Relaxed surfaces of Rh7Ir2 (P-3m1)

Miller indices refer to the conventional cell with roughly a = 2.7 Å, c = 19.7 Å. A slab's termination, or an adsorbate's site, needn't be the most stable one. Unless it was free, the lattice is the bulk crystal's, which may come from another functional.

A (0001) slab (2 Ir and 7 Rh atoms), relaxed in r2SCAN+rVV10:
9
Lattice="2.6855 0 0 -1.3427 2.3257 0 0 0 31.8927" pbc="T T F"
Rh 1.343 0.775 7.216
Rh 0 0 9.371
Ir 0 1.55 11.549
Rh 1.343 0.775 13.752
Rh 0 0 15.946
Rh 0 1.55 18.14
Ir 1.343 0.775 20.344
Rh 0 0 22.522
Rh 0 1.55 24.677

A (01-13) slab (10 Ir and 35 Rh atoms), relaxed in r2SCAN+rVV10:
45
Lattice="2.6855 0 0 -1.3427 20.9344 0 0 0 23.1136" pbc="T T F"
Rh 0 1.569 7.209
Ir 1.343 3.869 7.226
Rh 0 6.178 7.194
Rh 1.343 8.533 7.219
Rh 0 10.856 7.226
Rh 1.343 13.194 7.208
Ir 0 15.498 7.228
Rh 1.343 17.804 7.192
Rh 0 20.161 7.22
Rh 0 -0.001 9.362
Rh 1.343 2.321 9.383
Ir 0 4.656 9.359
Rh 1.343 6.982 9.366
Rh 0 9.306 9.365
Rh 1.343 11.629 9.372
Rh 0 13.948 9.38
Ir 1.343 16.284 9.36
Rh 0 18.61 9.362
Rh 1.343 0.775 11.557
Rh 0 3.106 11.557
Ir 1.343 5.429 11.557
Rh 0 7.754 11.556
Rh 1.343 10.081 11.556
Rh 0 12.403 11.557
Rh 1.343 14.731 11.558
Ir 0 17.055 11.557
Rh 1.343 19.379 11.557
Rh 1.343 8.537 13.734
Rh 0 10.856 13.742
Rh 1.343 13.178 13.749
Rh 0 15.502 13.748
Rh 0 20.164 13.73
Rh 0 1.551 13.752
Rh 1.343 3.874 13.751
Ir 0 6.2 13.754
Ir 1.343 17.829 13.755
Rh 1.343 2.323 15.894
Rh 0 4.68 15.922
Ir 1.343 6.987 15.886
Rh 0 9.291 15.905
Rh 1.343 11.629 15.887
Rh 0 13.952 15.894
Rh 1.343 16.306 15.92
Ir 0 18.616 15.887
Rh 1.343 20.916 15.904

A (01-12) slab (10 Ir and 35 Rh atoms), relaxed in r2SCAN+rVV10:
45
Lattice="2.6855 0 0 0 20.2782 0 0 0 25.405" pbc="T T F"
Rh 0 11.122 7.297
Rh 1.343 13.373 7.502
Ir 0 15.641 7.758
Rh 1.343 17.94 7.959
Rh 0 20.265 8.232
Rh 1.343 2.318 8.46
Ir 0 4.604 8.712
Rh 1.343 6.909 8.921
Rh 0 9.233 9.137
Rh 1.343 11.556 9.473
Rh 0 13.884 9.75
Ir 1.343 16.194 9.962
Rh 0 18.505 10.202
Rh 1.343 0.538 10.44
Rh 0 2.84 10.699
Ir 1.343 5.167 10.915
Rh 0 7.482 11.159
Rh 1.343 9.784 11.409
Rh 0 12.105 11.719
Rh 1.343 14.425 11.988
Ir 0 16.738 12.218
Rh 1.343 19.035 12.466
Rh 0 1.067 12.702
Rh 1.343 3.377 12.939
Ir 0 5.674 13.187
Rh 1.343 7.987 13.417
Rh 0 10.307 13.686
Rh 1.343 12.628 13.996
Rh 0 14.93 14.246
Ir 1.343 17.245 14.49
Rh 0 19.572 14.706
Rh 1.343 1.596 14.965
Rh 0 3.907 15.203
Ir 1.343 6.218 15.443
Rh 0 8.528 15.655
Rh 1.343 10.856 15.932
Rh 0 13.179 16.268
Rh 1.343 15.503 16.484
Ir 0 17.809 16.693
Rh 1.343 20.094 16.945
Rh 0 2.147 17.173
Rh 1.343 4.472 17.446
Ir 0 6.771 17.647
Rh 1.343 9.039 17.903
Rh 0 11.29 18.108

A (01-11) slab (20 Ir and 70 Rh atoms), relaxed in r2SCAN+rVV10:
90
Lattice="2.6855 0 0 0 39.7481 0 0 0 25.8885" pbc="T T F"
Rh 0 0.072 7.311
Rh 0 11.136 7.561
Rh 1.343 31.019 7.561
Rh 1.343 2.29 7.761
Rh 0 22.235 7.787
Rh 1.343 13.351 8.007
Rh 0 33.236 8.009
Ir 0 4.507 8.265
Ir 1.343 24.409 8.267
Ir 0 15.577 8.512
Ir 1.343 35.465 8.517
Rh 1.343 6.785 8.725
Rh 0 26.658 8.718
Rh 0 37.727 8.894
Rh 1.343 17.85 8.967
Rh 0 9.058 9.189
Rh 1.343 28.947 9.188
Rh 0 20.124 9.435
Rh 1.343 0.254 9.527
Rh 1.343 11.325 9.771
Rh 0 31.206 9.775
Rh 1.343 22.391 10.02
Rh 0 2.54 10.051
Rh 0 13.611 10.297
Rh 1.343 33.493 10.299
Ir 1.343 4.823 10.511
Ir 0 24.71 10.523
Ir 1.343 15.89 10.76
Ir 0 35.769 10.764
Rh 0 7.093 11.011
Rh 1.343 26.973 11.003
Rh 0 18.157 11.257
Rh 1.343 38.023 11.255
Rh 1.343 9.354 11.506
Rh 0 29.226 11.505
Rh 1.343 20.423 11.749
Rh 0 0.558 11.814
Rh 0 11.621 12.063
Rh 1.343 31.496 12.062
Rh 1.343 2.824 12.331
Rh 0 22.696 12.305
Rh 1.343 13.89 12.578
Rh 0 33.755 12.589
Ir 0 5.083 12.821
Ir 1.343 24.951 12.825
Ir 0 16.152 13.068
Ir 1.343 36.032 13.064
Rh 1.343 7.345 13.31
Rh 0 27.228 13.299
Rh 1.343 18.411 13.558
Rh 0 38.287 13.584
Rh 0 9.614 13.825
Rh 1.343 29.487 13.827
Rh 1.343 0.812 14.14
Rh 0 20.677 14.074
Rh 1.343 11.881 14.383
Rh 0 31.757 14.383
Rh 0 3.078 14.631
Rh 1.343 22.96 14.634
Rh 0 14.142 14.878
Rh 1.343 34.01 14.885
Ir 1.343 5.345 15.129
Ir 0 25.214 15.125
Ir 1.343 16.412 15.377
Ir 0 36.272 15.366
Rh 0 7.624 15.592
Rh 1.343 27.49 15.589
Rh 0 18.695 15.838
Rh 1.343 38.591 15.868
Rh 1.343 9.91 16.117
Rh 0 29.777 16.113
Rh 1.343 20.981 16.362
Rh 0 1.111 16.453
Rh 0 12.177 16.699
Rh 1.343 32.036 16.7
Rh 1.343 3.385 16.921
Rh 0 23.256 16.995
Rh 1.343 14.45 17.164
Rh 0 34.325 17.17
Ir 0 5.658 17.376
Ir 1.343 25.518 17.372
Ir 0 16.727 17.624
Ir 1.343 36.574 17.621
Rh 1.343 7.884 17.882
Rh 0 27.747 17.879
Rh 1.343 18.945 18.128
Rh 0 38.748 18.101
Rh 0 10.099 18.328
Rh 1.343 29.964 18.327
Rh 0 21.163 18.578
